Relaxed structures from a DFT study of Mo((CH3)3CN)2(N(CH3)2)2 adsorbed on Mo(110) precovered with 4.6 CN per nm²

They can include metastable forms and reference structures, such as a clean host or a free molecule. Learned potentials proposed many of the starting structures, and made any amorphous part.

A slab (C20H30Mo101N12), relaxed in rev-vdW-DF2 with the first 50 atoms held:
163
Lattice="13.6343 0 0 -4.5448 12.8545 0 0 0 30" pbc="T T F"
Mo 0 0 6
Mo 2.727 0 6
Mo 5.454 0 6
Mo 8.181 0 6
Mo 10.907 0 6
Mo -0.909 2.571 6
Mo 1.818 2.571 6
Mo 4.545 2.571 6
Mo 7.272 2.571 6
Mo 9.998 2.571 6
Mo -1.818 5.142 6
Mo 0.909 5.142 6
Mo 3.636 5.142 6
Mo 6.363 5.142 6
Mo 9.089 5.142 6
Mo -2.727 7.713 6
Mo 0 7.713 6
Mo 2.727 7.713 6
Mo 5.454 7.713 6
Mo 8.181 7.713 6
Mo -3.636 10.284 6
Mo -0.909 10.284 6
Mo 1.818 10.284 6
Mo 4.545 10.284 6
Mo 7.272 10.284 6
Mo 0.909 1.286 8.226
Mo 3.636 1.286 8.226
Mo 6.363 1.286 8.226
Mo 9.089 1.286 8.226
Mo 11.816 1.286 8.226
Mo 0 3.856 8.226
Mo 2.727 3.856 8.226
Mo 5.454 3.856 8.226
Mo 8.181 3.856 8.226
Mo 10.907 3.856 8.226
Mo -0.909 6.427 8.226
Mo 1.818 6.427 8.226
Mo 4.545 6.427 8.226
Mo 7.272 6.427 8.226
Mo 9.999 6.427 8.226
Mo -1.818 8.998 8.226
Mo 0.909 8.998 8.226
Mo 3.636 8.998 8.226
Mo 6.363 8.998 8.226
Mo 9.089 8.998 8.226
Mo -2.727 11.569 8.226
Mo 0 11.569 8.226
Mo 2.727 11.569 8.226
Mo 5.454 11.569 8.226
Mo 8.181 11.569 8.226
Mo 2.762 0.018 10.397
Mo 4.603 2.539 10.375
Mo 9.997 2.584 10.367
Mo 6.333 5.125 10.431
Mo 11.805 5.142 10.406
Mo 0.003 7.722 10.407
Mo 8.151 7.735 10.374
Mo 1.837 10.264 10.38
Mo 9.971 10.301 10.371
Mo 8.193 -0.001 10.47
Mo 10.888 0.031 10.494
Mo -0.881 2.589 10.498
Mo 1.825 2.569 10.451
Mo 7.319 2.555 10.494
Mo 0.882 5.125 10.495
Mo 3.639 5.13 10.494
Mo 9.07 5.174 10.496
Mo 2.744 7.677 10.485
Mo 5.446 7.725 10.491
Mo 10.887 7.724 10.548
Mo -0.933 10.273 10.479
Mo 4.51 10.295 10.482
Mo 7.219 10.328 10.546
Mo 0.952 12.815 10.48
Mo 9.077 12.848 10.502
Mo 10.969 3.948 12.505
Mo 7.218 6.509 12.524
Mo 0.876 8.94 12.474
Mo -2.747 11.468 12.528
Mo 3.77 1.313 12.555
Mo 11.739 1.466 12.586
Mo 2.824 3.739 12.554
Mo 5.498 3.737 12.595
Mo 8.225 3.851 12.591
Mo -0.969 6.377 12.603
Mo 1.673 6.378 12.641
Mo 3.655 8.975 12.629
Mo 9.033 9.097 12.564
Mo 0.074 11.527 12.577
Mo 1.02 1.24 12.663
Mo 6.264 9.057 12.681
Mo 2.698 11.482 12.716
Mo 9.152 1.353 12.775
Mo 9.952 6.44 12.769
Mo -1.854 9 12.77
Mo 4.379 6.296 12.924
Mo 8.165 11.794 12.886
Mo 6.471 1.207 13.055
Mo 5.409 11.601 13.083
Mo 0.117 3.76 13.329
C 2.339 0.329 13.886
N 6.971 4.784 13.95
C 5.896 5.485 13.935
N -1.204 12.394 13.934
C 8.63 7.415 13.981
C -0.523 8.1 13.998
N 7.585 8.155 14.015
C 9.432 10.694 14.033
N 13.043 0.677 14.071
C -1.374 4.807 14.138
C 2.931 5.391 14.109
N 11.204 5.524 14.142
N 0.518 7.388 14.126
N -3.177 9.932 14.114
C -0.338 1.954 14.151
N 1.821 4.729 14.177
H 4.027 9.539 14.7
H 2.324 8.824 14.787
Mo 3.621 12.794 14.845
N 2.446 10.953 14.874
N 6.434 1.14 15.012
N 9.368 1.727 14.99
H 7.801 3.121 15.131
C 3.003 9.631 15.137
N 5.31 11.631 15.052
H 9.445 3.842 15.188
H 11.204 0.744 15.345
H 0.529 10.115 15.304
H 0.626 11.897 15.346
H 5.048 3.508 15.442
H 11.273 2.528 15.475
C 8.814 2.985 15.492
H 3.682 1.558 15.6
C 1.159 10.979 15.582
C 10.664 1.628 15.667
H 6.931 9.352 15.804
H 7.909 11.682 15.883
H 5.214 9.017 16.072
H 3.141 9.431 16.217
C 5.758 1.622 16.265
C 5.619 3.157 16.316
H 4.177 0.052 16.415
C 4.301 1.138 16.404
H 6.564 3.702 16.365
C 6.06 9.62 16.411
C 5.838 11.144 16.372
H 8.801 2.991 16.601
H 1.323 10.922 16.677
C 7.225 11.726 16.741
H 10.505 1.581 16.763
H 7.182 12.752 17.117
H 5.034 3.426 17.209
H 3.851 11.075 17.319
H 3.904 1.524 17.355
H 7.601 1.492 17.444
H 6.576 0.027 17.519
C 6.564 1.127 17.476
H 6.275 9.33 17.451
H 7.654 11.103 17.54
C 4.829 11.562 17.455
H 4.685 12.656 17.453
H 6.114 1.489 18.413
H 5.198 11.292 18.456

A slab (C20H30Mo101N12), relaxed in rev-vdW-DF2 with the first 50 atoms held:
163
Lattice="13.6343 0 0 -4.5448 12.8545 0 0 0 30" pbc="T T F"
Mo 0 0 6
Mo 2.727 0 6
Mo 5.454 0 6
Mo 8.181 0 6
Mo 10.907 0 6
Mo -0.909 2.571 6
Mo 1.818 2.571 6
Mo 4.545 2.571 6
Mo 7.272 2.571 6
Mo 9.998 2.571 6
Mo -1.818 5.142 6
Mo 0.909 5.142 6
Mo 3.636 5.142 6
Mo 6.363 5.142 6
Mo 9.089 5.142 6
Mo -2.727 7.713 6
Mo 0 7.713 6
Mo 2.727 7.713 6
Mo 5.454 7.713 6
Mo 8.181 7.713 6
Mo -3.636 10.284 6
Mo -0.909 10.284 6
Mo 1.818 10.284 6
Mo 4.545 10.284 6
Mo 7.272 10.284 6
Mo 0.909 1.286 8.226
Mo 3.636 1.286 8.226
Mo 6.363 1.286 8.226
Mo 9.089 1.286 8.226
Mo 11.816 1.286 8.226
Mo 0 3.856 8.226
Mo 2.727 3.856 8.226
Mo 5.454 3.856 8.226
Mo 8.181 3.856 8.226
Mo 10.907 3.856 8.226
Mo -0.909 6.427 8.226
Mo 1.818 6.427 8.226
Mo 4.545 6.427 8.226
Mo 7.272 6.427 8.226
Mo 9.999 6.427 8.226
Mo -1.818 8.998 8.226
Mo 0.909 8.998 8.226
Mo 3.636 8.998 8.226
Mo 6.363 8.998 8.226
Mo 9.089 8.998 8.226
Mo -2.727 11.569 8.226
Mo 0 11.569 8.226
Mo 2.727 11.569 8.226
Mo 5.454 11.569 8.226
Mo 8.181 11.569 8.226
Mo 2.766 0.015 10.397
Mo 4.605 2.536 10.374
Mo 1.824 2.569 10.448
Mo 10.003 2.582 10.371
Mo 6.336 5.124 10.43
Mo 11.804 5.144 10.409
Mo 0.005 7.719 10.407
Mo 8.149 7.736 10.375
Mo 1.836 10.266 10.384
Mo 9.972 10.302 10.376
Mo 8.193 0 10.468
Mo 10.889 0.034 10.491
Mo -0.883 2.588 10.498
Mo 7.322 2.557 10.495
Mo 0.881 5.125 10.491
Mo 3.642 5.126 10.494
Mo 9.072 5.176 10.497
Mo 2.748 7.675 10.481
Mo 5.445 7.721 10.488
Mo -0.931 10.267 10.489
Mo 4.51 10.296 10.478
Mo 7.217 10.332 10.535
Mo 0.955 12.816 10.479
Mo 9.081 12.849 10.492
Mo 10.883 7.727 10.561
Mo 10.975 3.939 12.503
Mo 7.219 6.507 12.524
Mo 0.894 8.929 12.481
Mo -2.727 11.477 12.533
Mo 1.033 1.224 12.614
Mo 3.75 1.299 12.556
Mo 11.761 1.44 12.593
Mo 2.828 3.741 12.553
Mo 5.496 3.722 12.598
Mo 8.228 3.851 12.591
Mo -0.959 6.365 12.611
Mo 1.679 6.366 12.634
Mo 3.662 8.971 12.631
Mo 9.031 9.104 12.565
Mo 0.094 11.505 12.611
Mo 6.258 9.053 12.669
Mo 2.723 11.48 12.724
Mo 9.157 1.359 12.77
Mo 9.956 6.444 12.779
Mo -1.826 8.991 12.824
Mo 8.187 11.768 12.816
Mo 4.383 6.287 12.923
Mo 6.462 1.196 13.063
Mo 5.43 11.611 13.068
Mo 0.126 3.735 13.316
C 5.9 5.474 13.932
C -1.197 12.396 13.89
N 2.334 0.316 13.958
N 6.976 4.776 13.955
C 8.627 7.413 13.985
C -0.488 8.078 14.015
N 7.585 8.159 14.001
N 13.097 0.644 14.061
C -0.295 1.923 14.138
C -1.364 4.787 14.131
C 2.935 5.382 14.11
N 11.214 5.507 14.134
N 0.553 7.372 14.148
C -3.165 9.921 14.061
N 9.444 10.679 14.096
N 1.826 4.719 14.176
H 2.41 8.814 14.744
H 4.104 9.556 14.7
Mo 3.65 12.799 14.842
N 2.501 10.941 14.886
N 6.453 1.13 15.019
N 9.382 1.739 14.979
N 5.35 11.647 15.039
C 3.075 9.624 15.125
H 7.8 3.113 15.151
H 9.435 3.854 15.195
H 11.231 0.772 15.303
H 11.287 2.56 15.432
H 5.058 3.488 15.44
H 0.611 10.065 15.356
H 0.667 11.846 15.381
C 8.818 2.987 15.5
H 3.692 1.544 15.61
C 10.69 1.654 15.633
C 1.227 10.944 15.618
H 6.986 9.38 15.79
H 7.963 11.697 15.859
H 5.276 9.035 16.086
H 3.193 9.393 16.203
C 5.771 1.607 16.27
C 5.618 3.14 16.322
H 4.198 0.024 16.392
C 4.316 1.111 16.403
H 6.559 3.692 16.385
C 6.123 9.647 16.407
C 5.89 11.169 16.359
H 8.819 2.981 16.609
H 10.552 1.604 16.732
H 1.413 10.898 16.71
C 7.277 11.76 16.713
H 7.235 12.794 17.066
H 5.019 3.404 17.207
H 3.911 11.089 17.317
H 3.92 1.473 17.364
H 6.355 9.368 17.446
C 4.884 11.587 17.444
H 4.732 12.68 17.437
H 6.598 0.019 17.527
C 6.577 1.118 17.483
H 7.611 1.492 17.453
H 7.706 11.155 17.526
H 6.122 1.478 18.419
H 5.262 11.326 18.445

A slab (C20H30Mo101N12), relaxed in rev-vdW-DF2 with the first 50 atoms held:
163
Lattice="13.6343 0 0 -4.5448 12.8545 0 0 0 30" pbc="T T F"
Mo 0 0 6
Mo 2.727 0 6
Mo 5.454 0 6
Mo 8.181 0 6
Mo 10.907 0 6
Mo -0.909 2.571 6
Mo 1.818 2.571 6
Mo 4.545 2.571 6
Mo 7.272 2.571 6
Mo 9.998 2.571 6
Mo -1.818 5.142 6
Mo 0.909 5.142 6
Mo 3.636 5.142 6
Mo 6.363 5.142 6
Mo 9.089 5.142 6
Mo -2.727 7.713 6
Mo 0 7.713 6
Mo 2.727 7.713 6
Mo 5.454 7.713 6
Mo 8.181 7.713 6
Mo -3.636 10.284 6
Mo -0.909 10.284 6
Mo 1.818 10.284 6
Mo 4.545 10.284 6
Mo 7.272 10.284 6
Mo 0.909 1.286 8.226
Mo 3.636 1.286 8.226
Mo 6.363 1.286 8.226
Mo 9.089 1.286 8.226
Mo 11.816 1.286 8.226
Mo 0 3.856 8.226
Mo 2.727 3.856 8.226
Mo 5.454 3.856 8.226
Mo 8.181 3.856 8.226
Mo 10.907 3.856 8.226
Mo -0.909 6.427 8.226
Mo 1.818 6.427 8.226
Mo 4.545 6.427 8.226
Mo 7.272 6.427 8.226
Mo 9.999 6.427 8.226
Mo -1.818 8.998 8.226
Mo 0.909 8.998 8.226
Mo 3.636 8.998 8.226
Mo 6.363 8.998 8.226
Mo 9.089 8.998 8.226
Mo -2.727 11.569 8.226
Mo 0 11.569 8.226
Mo 2.727 11.569 8.226
Mo 5.454 11.569 8.226
Mo 8.181 11.569 8.226
Mo 1.842 2.573 10.372
Mo 9.995 2.57 10.387
Mo 6.341 5.107 10.415
Mo 11.806 5.129 10.426
Mo 3.667 5.16 10.445
Mo 0.008 7.728 10.422
Mo 8.177 7.736 10.375
Mo -3.627 10.32 10.447
Mo 1.818 10.285 10.382
Mo 9.064 12.822 10.413
Mo 2.733 0.012 10.469
Mo 8.187 0.012 10.458
Mo 10.882 0.027 10.493
Mo 4.551 2.527 10.478
Mo -0.886 2.572 10.491
Mo 7.303 2.556 10.494
Mo 0.927 5.132 10.539
Mo 9.078 5.165 10.492
Mo 2.745 7.69 10.475
Mo 5.46 7.725 10.467
Mo -0.936 10.297 10.477
Mo 4.511 10.298 10.465
Mo 7.225 10.277 10.478
Mo 0.93 12.829 10.466
Mo 10.891 7.727 10.552
Mo 0.988 1.304 12.5
Mo 10.914 3.873 12.537
Mo 7.251 6.514 12.506
Mo 0.929 9.015 12.472
Mo 11.771 1.328 12.606
Mo 5.501 3.814 12.586
Mo 8.245 3.836 12.609
Mo -0.91 6.432 12.599
Mo 3.671 9.026 12.586
Mo 0.007 11.606 12.581
Mo 8.128 11.605 12.585
Mo 3.705 1.268 12.654
Mo 2.773 3.896 12.696
Mo 1.84 6.503 12.696
Mo -1.775 9.055 12.742
Mo 6.309 9.063 12.65
Mo 9.077 9.063 12.695
Mo 2.685 11.513 12.663
Mo 9.122 1.337 12.78
Mo -0.012 3.825 12.759
Mo 4.528 6.417 12.763
Mo 9.966 6.423 12.821
Mo -2.733 11.566 12.777
Mo 6.393 1.208 13.045
Mo 5.367 11.581 13.049
C 5.94 5.508 13.934
C -4.064 12.593 13.941
N 13.079 0.482 13.979
N 2.379 2.153 14.032
C 1.308 2.862 14.019
N 6.985 4.772 13.966
C 11.287 5.478 14.031
C 8.593 7.349 14.034
C -0.476 8.118 13.972
N 7.566 8.118 14.048
N -1.302 4.751 14.11
C 3.066 5.298 14.134
N 0.534 7.366 14.093
C -3.346 9.818 14.136
N 3.197 6.451 14.587
N -2.308 10.316 14.616
H 3.857 9.521 14.847
N 2.321 10.999 14.782
Mo 3.576 12.784 14.826
H 0.416 11.951 14.864
N 6.41 1.089 15.007
N 9.364 1.693 15.001
H 2.162 8.873 14.962
H 0.374 10.144 15.003
N 5.246 11.562 15.009
H 11.2 0.684 15.242
H 11.334 2.473 15.21
H 9.424 3.808 15.232
C 2.834 9.704 15.235
H 7.79 3.071 15.259
C 0.937 11.057 15.26
H 4.789 3.296 15.399
H 7.864 10.776 15.422
H 3.762 0.781 15.452
C 10.723 1.612 15.545
H 5.85 8.968 15.487
C 8.825 2.937 15.56
H 6.342 3.625 16.215
H 7.651 12.359 16.22
C 5.686 1.506 16.253
C 5.429 3.024 16.254
H 2.916 9.671 16.338
C 5.873 11.033 16.263
C 7.39 11.298 16.27
C 4.292 0.85 16.411
C 5.718 9.502 16.437
H 0.9 11.138 16.362
H 10.702 1.661 16.652
H 8.88 2.92 16.666
H 4.755 9.219 16.874
H -0.206 12.708 16.862
H 3.676 1.479 17.07
H 6.503 9.142 17.117
H 4.888 3.299 17.172
H 7.825 10.889 17.194
H 6.702 0.012 17.477
C 6.54 1.104 17.466
H 7.517 1.606 17.468
H 4.116 11.503 17.467
C 5.199 11.716 17.464
H 5.346 12.805 17.456
H 6.025 1.365 18.403
H 5.608 11.328 18.409

A slab (C20H30Mo101N12), relaxed in rev-vdW-DF2 with the first 50 atoms held:
163
Lattice="13.6343 0 0 -4.5448 12.8545 0 0 0 30" pbc="T T F"
Mo 0 0 6
Mo 2.727 0 6
Mo 5.454 0 6
Mo 8.181 0 6
Mo 10.907 0 6
Mo -0.909 2.571 6
Mo 1.818 2.571 6
Mo 4.545 2.571 6
Mo 7.272 2.571 6
Mo 9.998 2.571 6
Mo -1.818 5.142 6
Mo 0.909 5.142 6
Mo 3.636 5.142 6
Mo 6.363 5.142 6
Mo 9.089 5.142 6
Mo -2.727 7.713 6
Mo 0 7.713 6
Mo 2.727 7.713 6
Mo 5.454 7.713 6
Mo 8.181 7.713 6
Mo -3.636 10.284 6
Mo -0.909 10.284 6
Mo 1.818 10.284 6
Mo 4.545 10.284 6
Mo 7.272 10.284 6
Mo 0.909 1.286 8.226
Mo 3.636 1.286 8.226
Mo 6.363 1.286 8.226
Mo 9.089 1.286 8.226
Mo 11.816 1.286 8.226
Mo 0 3.856 8.226
Mo 2.727 3.856 8.226
Mo 5.454 3.856 8.226
Mo 8.181 3.856 8.226
Mo 10.907 3.856 8.226
Mo -0.909 6.427 8.226
Mo 1.818 6.427 8.226
Mo 4.545 6.427 8.226
Mo 7.272 6.427 8.226
Mo 9.999 6.427 8.226
Mo -1.818 8.998 8.226
Mo 0.909 8.998 8.226
Mo 3.636 8.998 8.226
Mo 6.363 8.998 8.226
Mo 9.089 8.998 8.226
Mo -2.727 11.569 8.226
Mo 0 11.569 8.226
Mo 2.727 11.569 8.226
Mo 5.454 11.569 8.226
Mo 8.181 11.569 8.226
Mo 2.765 0.016 10.396
Mo 4.604 2.538 10.374
Mo 1.823 2.569 10.447
Mo 10.002 2.581 10.37
Mo 6.335 5.125 10.43
Mo 11.801 5.145 10.407
Mo 0.006 7.717 10.404
Mo 8.142 7.74 10.375
Mo 1.838 10.266 10.383
Mo 9.975 10.3 10.378
Mo 8.194 -0.001 10.47
Mo 10.89 0.035 10.494
Mo -0.886 2.59 10.501
Mo 7.322 2.556 10.494
Mo 0.878 5.123 10.491
Mo 3.641 5.124 10.496
Mo 9.069 5.181 10.496
Mo 2.748 7.673 10.48
Mo 5.441 7.718 10.494
Mo -0.928 10.267 10.486
Mo 4.511 10.296 10.479
Mo 7.22 10.336 10.54
Mo 0.955 12.817 10.478
Mo 9.082 12.848 10.495
Mo 10.881 7.722 10.551
Mo 10.961 3.951 12.5
Mo 7.216 6.514 12.537
Mo 0.893 8.924 12.477
Mo -2.721 11.482 12.53
Mo 1.033 1.23 12.616
Mo 3.751 1.3 12.553
Mo 11.759 1.442 12.594
Mo 2.821 3.74 12.554
Mo 5.496 3.724 12.597
Mo 8.222 3.84 12.585
Mo -0.978 6.371 12.61
Mo 1.674 6.361 12.634
Mo 3.64 8.964 12.641
Mo 9.031 9.098 12.566
Mo 0.094 11.505 12.609
Mo 9.939 6.462 12.73
Mo 6.243 9.074 12.701
Mo 2.723 11.484 12.723
Mo 9.155 1.364 12.775
Mo -1.82 8.994 12.811
Mo 8.19 11.765 12.82
Mo 4.383 6.283 12.927
Mo 6.458 1.201 13.063
Mo 5.419 11.619 13.078
Mo 0.109 3.743 13.32
N 6.983 4.781 13.949
C 5.899 5.468 13.938
C -1.196 12.401 13.887
N 2.334 0.32 13.956
N 8.611 7.421 14.049
C -0.494 8.077 14.013
C 7.574 8.171 13.97
C -3.16 9.918 14.046
N 13.096 0.645 14.057
C -0.298 1.925 14.135
C -1.391 4.799 14.128
C 2.928 5.38 14.112
N 11.186 5.524 14.125
N 0.543 7.364 14.144
N 9.458 10.688 14.088
N 1.817 4.719 14.175
H 2.455 8.836 14.546
H 4.126 9.588 14.798
Mo 3.635 12.805 14.848
N 2.489 10.947 14.885
N 6.445 1.141 15.02
N 9.377 1.741 14.987
C 3.058 9.624 15.086
N 5.319 11.639 15.051
H 7.805 3.126 15.171
H 9.445 3.852 15.222
H 11.223 0.767 15.268
H 0.589 10.074 15.326
H 11.293 2.556 15.395
H 0.658 11.853 15.391
C 8.822 2.987 15.52
H 5.074 3.515 15.453
H 3.686 1.584 15.591
C 10.698 1.653 15.614
H 6.181 9.127 15.627
C 1.211 10.942 15.61
H 7.971 11.1 15.827
H 2.994 9.284 16.137
C 5.759 1.616 16.27
C 5.624 3.152 16.334
H 4.17 0.051 16.361
C 4.299 1.136 16.385
H 6.571 3.692 16.411
C 5.86 11.169 16.375
C 5.839 9.632 16.54
H 8.824 2.969 16.628
C 7.334 11.569 16.587
H 7.515 12.646 16.576
H 10.596 1.605 16.716
H 1.393 10.87 16.702
H 4.854 9.246 16.821
H 5.022 3.412 17.218
H 3.898 1.492 17.347
H 6.536 9.354 17.344
H 3.931 11.452 17.359
H 6.542 0.009 17.528
H 9.564 0.021 17.483
C 6.552 1.108 17.483
H 7.596 1.452 17.453
C 4.979 11.776 17.479
H 7.653 11.191 17.571
H 6.107 1.481 18.418
H 5.311 11.432 18.471

A slab (C20H30Mo101N12), relaxed in rev-vdW-DF2 with the first 50 atoms held:
163
Lattice="13.6343 0 0 -4.5448 12.8545 0 0 0 30" pbc="T T F"
Mo 0 0 6
Mo 2.727 0 6
Mo 5.454 0 6
Mo 8.181 0 6
Mo 10.907 0 6
Mo -0.909 2.571 6
Mo 1.818 2.571 6
Mo 4.545 2.571 6
Mo 7.272 2.571 6
Mo 9.998 2.571 6
Mo -1.818 5.142 6
Mo 0.909 5.142 6
Mo 3.636 5.142 6
Mo 6.363 5.142 6
Mo 9.089 5.142 6
Mo -2.727 7.713 6
Mo 0 7.713 6
Mo 2.727 7.713 6
Mo 5.454 7.713 6
Mo 8.181 7.713 6
Mo -3.636 10.284 6
Mo -0.909 10.284 6
Mo 1.818 10.284 6
Mo 4.545 10.284 6
Mo 7.272 10.284 6
Mo 0.909 1.286 8.226
Mo 3.636 1.286 8.226
Mo 6.363 1.286 8.226
Mo 9.089 1.286 8.226
Mo 11.816 1.286 8.226
Mo 0 3.856 8.226
Mo 2.727 3.856 8.226
Mo 5.454 3.856 8.226
Mo 8.181 3.856 8.226
Mo 10.907 3.856 8.226
Mo -0.909 6.427 8.226
Mo 1.818 6.427 8.226
Mo 4.545 6.427 8.226
Mo 7.272 6.427 8.226
Mo 9.999 6.427 8.226
Mo -1.818 8.998 8.226
Mo 0.909 8.998 8.226
Mo 3.636 8.998 8.226
Mo 6.363 8.998 8.226
Mo 9.089 8.998 8.226
Mo -2.727 11.569 8.226
Mo 0 11.569 8.226
Mo 2.727 11.569 8.226
Mo 5.454 11.569 8.226
Mo 8.181 11.569 8.226
Mo 0.017 0.005 10.434
Mo 8.178 0.001 10.393
Mo 4.549 2.57 10.383
Mo 10.015 2.606 10.423
Mo 12.71 2.553 10.427
Mo 2.738 7.733 10.427
Mo 5.449 7.693 10.422
Mo 1.787 10.258 10.424
Mo 10.895 0.006 10.512
Mo 1.824 2.567 10.473
Mo 7.28 2.563 10.545
Mo 0.916 5.137 10.467
Mo 3.642 5.137 10.474
Mo 6.375 5.141 10.465
Mo 9.077 5.121 10.454
Mo -1.791 5.169 10.453
Mo -2.726 7.712 10.473
Mo -0.019 7.68 10.452
Mo 8.197 7.733 10.462
Mo -0.898 10.306 10.459
Mo 4.532 10.295 10.509
Mo 7.263 10.288 10.479
Mo 9.983 10.264 10.473
Mo -1.812 12.842 10.467
Mo 0.919 12.851 10.545
Mo 0.859 1.28 12.631
Mo 9.077 1.255 12.595
Mo 11.883 1.299 12.64
Mo 3.648 1.359 12.618
Mo 0.023 3.81 12.598
Mo 5.394 3.828 12.623
Mo 10.936 3.869 12.557
Mo 1.868 6.42 12.598
Mo 9.989 6.379 12.601
Mo 4.537 6.478 12.635
Mo 7.267 6.466 12.584
Mo 3.647 8.931 12.633
Mo -1.776 9.019 12.602
Mo 0.91 8.964 12.557
Mo 6.325 8.986 12.615
Mo -2.776 11.55 12.619
Mo 2.753 11.593 12.595
Mo 8.172 11.613 12.645
Mo 6.293 1.338 12.72
Mo 2.761 3.837 12.651
Mo 5.443 11.574 12.741
Mo -0.876 6.404 12.846
Mo 9.08 8.99 12.769
Mo 8.203 3.908 12.871
Mo -0.041 11.53 12.875
C 7.603 0.41 14.033
N 10.603 2.167 14.044
C 9.571 2.931 14.014
C 6.796 4.828 14.005
C 0.48 5.444 14.014
C -2.215 7.353 14.004
N 2.398 9.846 14.038
C 7.771 9.904 14.027
C 1.337 10.568 14.013
C -1.359 12.57 14.004
N 2.147 0.478 14.055
N 1.528 4.703 14.098
N 5.736 5.555 14.069
N 10.374 8.089 14.095
N 6.718 10.638 14.1
N 4.106 12.528 14.12
H -3.22 10.812 15.023
H 8.521 12.368 15.117
H 5.303 8.629 15.485
H 8.794 6.678 15.636
C -3.246 10.798 16.15
H 4.609 10.997 16.192
C 8.462 12.217 16.232
H 3.849 7.985 16.291
H 8.665 5.082 16.429
C 4.907 8.255 16.442
C 8.459 6.158 16.546
H -2.817 9.841 16.473
H -2.599 11.635 16.476
H 7.404 12.285 16.521
H 7.373 6.299 16.639
N 9.033 10.948 16.603
H -0.064 0.212 16.666
H 5.466 7.348 16.714
H 11.104 6.931 16.755
H 3.17 10.327 17.003
C 4.233 10.58 17.137
C 5.04 9.331 17.53
H 10.891 5.378 17.605
C 10.696 6.46 17.661
N 6.423 9.719 17.677
C 9.183 6.724 17.774
N 8.979 8.153 17.843
Mo 8.167 9.716 17.933
H 4.317 11.352 17.916
H -2.409 6.867 18.535
H 3.483 8.487 18.801
C 4.543 8.774 18.877
H 8.776 4.994 19.035
C 8.626 6.084 19.057
H 7.549 6.291 19.146
H 5.13 7.889 19.163
H 4.646 9.531 19.668
N 8.447 10.38 19.765
H 6.679 11.528 19.81
H 9.133 6.491 19.944
H 10.231 9.303 20.078
C 7.514 11.251 20.464
C 9.555 9.977 20.616
H 8.018 12.177 20.799
H -3.5 10.858 20.952
H 7.107 10.749 21.365
H 9.185 9.458 21.524

A slab (C8Mo100N8), relaxed in rev-vdW-DF2 with the first 50 atoms held:
116
Lattice="13.6343 0 0 -4.5448 12.8545 0 0 0 30" pbc="T T F"
Mo 0 0 6
Mo 2.727 0 6
Mo 5.454 0 6
Mo 8.181 0 6
Mo 10.907 0 6
Mo -0.909 2.571 6
Mo 1.818 2.571 6
Mo 4.545 2.571 6
Mo 7.272 2.571 6
Mo 9.998 2.571 6
Mo -1.818 5.142 6
Mo 0.909 5.142 6
Mo 3.636 5.142 6
Mo 6.363 5.142 6
Mo 9.089 5.142 6
Mo -2.727 7.713 6
Mo 0 7.713 6
Mo 2.727 7.713 6
Mo 5.454 7.713 6
Mo 8.181 7.713 6
Mo -3.636 10.284 6
Mo -0.909 10.284 6
Mo 1.818 10.284 6
Mo 4.545 10.284 6
Mo 7.272 10.284 6
Mo 0.909 1.286 8.226
Mo 3.636 1.286 8.226
Mo 6.363 1.286 8.226
Mo 9.089 1.286 8.226
Mo 11.816 1.286 8.226
Mo 0 3.856 8.226
Mo 2.727 3.856 8.226
Mo 5.454 3.856 8.226
Mo 8.181 3.856 8.226
Mo 10.907 3.856 8.226
Mo -0.909 6.427 8.226
Mo 1.818 6.427 8.226
Mo 4.545 6.427 8.226
Mo 7.272 6.427 8.226
Mo 9.999 6.427 8.226
Mo -1.818 8.998 8.226
Mo 0.909 8.998 8.226
Mo 3.636 8.998 8.226
Mo 6.363 8.998 8.226
Mo 9.089 8.998 8.226
Mo -2.727 11.569 8.226
Mo 0 11.569 8.226
Mo 2.727 11.569 8.226
Mo 5.454 11.569 8.226
Mo 8.181 11.569 8.226
Mo 4.558 2.564 10.348
Mo 2.75 0.02 10.405
Mo 9.982 2.571 10.375
Mo 6.333 5.132 10.436
Mo 11.798 5.138 10.422
Mo 0.008 7.735 10.418
Mo 8.16 7.722 10.396
Mo 1.842 10.286 10.393
Mo 9.988 10.299 10.387
Mo 3.65 12.849 10.424
Mo -0.904 2.587 10.509
Mo 1.803 2.572 10.469
Mo 7.282 2.565 10.466
Mo 0.874 5.13 10.506
Mo 3.625 5.141 10.505
Mo 9.067 5.158 10.51
Mo 2.744 7.694 10.497
Mo 5.464 7.711 10.508
Mo -0.909 10.282 10.508
Mo 4.547 10.278 10.462
Mo 7.266 10.286 10.511
Mo 0.932 12.841 10.468
Mo 9.088 12.844 10.522
Mo 6.372 12.853 10.466
Mo 10.891 7.726 10.552
Mo 3.745 1.31 12.54
Mo 6.454 1.231 12.571
Mo 9.106 1.288 12.594
Mo 11.679 1.45 12.591
Mo 2.813 3.741 12.57
Mo 5.487 3.749 12.565
Mo 8.227 3.802 12.633
Mo 10.928 3.932 12.587
Mo -0.98 6.373 12.606
Mo 7.214 6.465 12.567
Mo 0.934 8.986 12.59
Mo 3.607 9.005 12.602
Mo 9.028 9.107 12.576
Mo -2.735 11.497 12.556
Mo 0.118 11.529 12.632
Mo 2.761 11.532 12.591
Mo 5.403 11.627 12.6
Mo 0.983 1.23 12.719
Mo 1.673 6.389 12.662
Mo 6.261 9.072 12.704
Mo 9.941 6.453 12.79
Mo -1.849 9.004 12.783
Mo 8.132 11.789 12.929
Mo 4.391 6.28 12.973
Mo 0.103 3.764 13.341
C 2.356 0.343 13.94
N 6.96 4.67 14.009
C 5.911 5.415 13.989
C 8.61 7.429 14
C -0.53 8.097 14.019
N 7.568 8.168 14.044
N -1.151 12.448 13.969
N 12.947 0.695 14.123
C 2.918 5.392 14.124
N 0.512 7.386 14.123
N -3.172 9.944 14.115
C 9.432 10.7 14.051
C -0.43 1.965 14.184
N 1.806 4.732 14.182
C -1.376 4.827 14.159
N 11.197 5.536 14.15
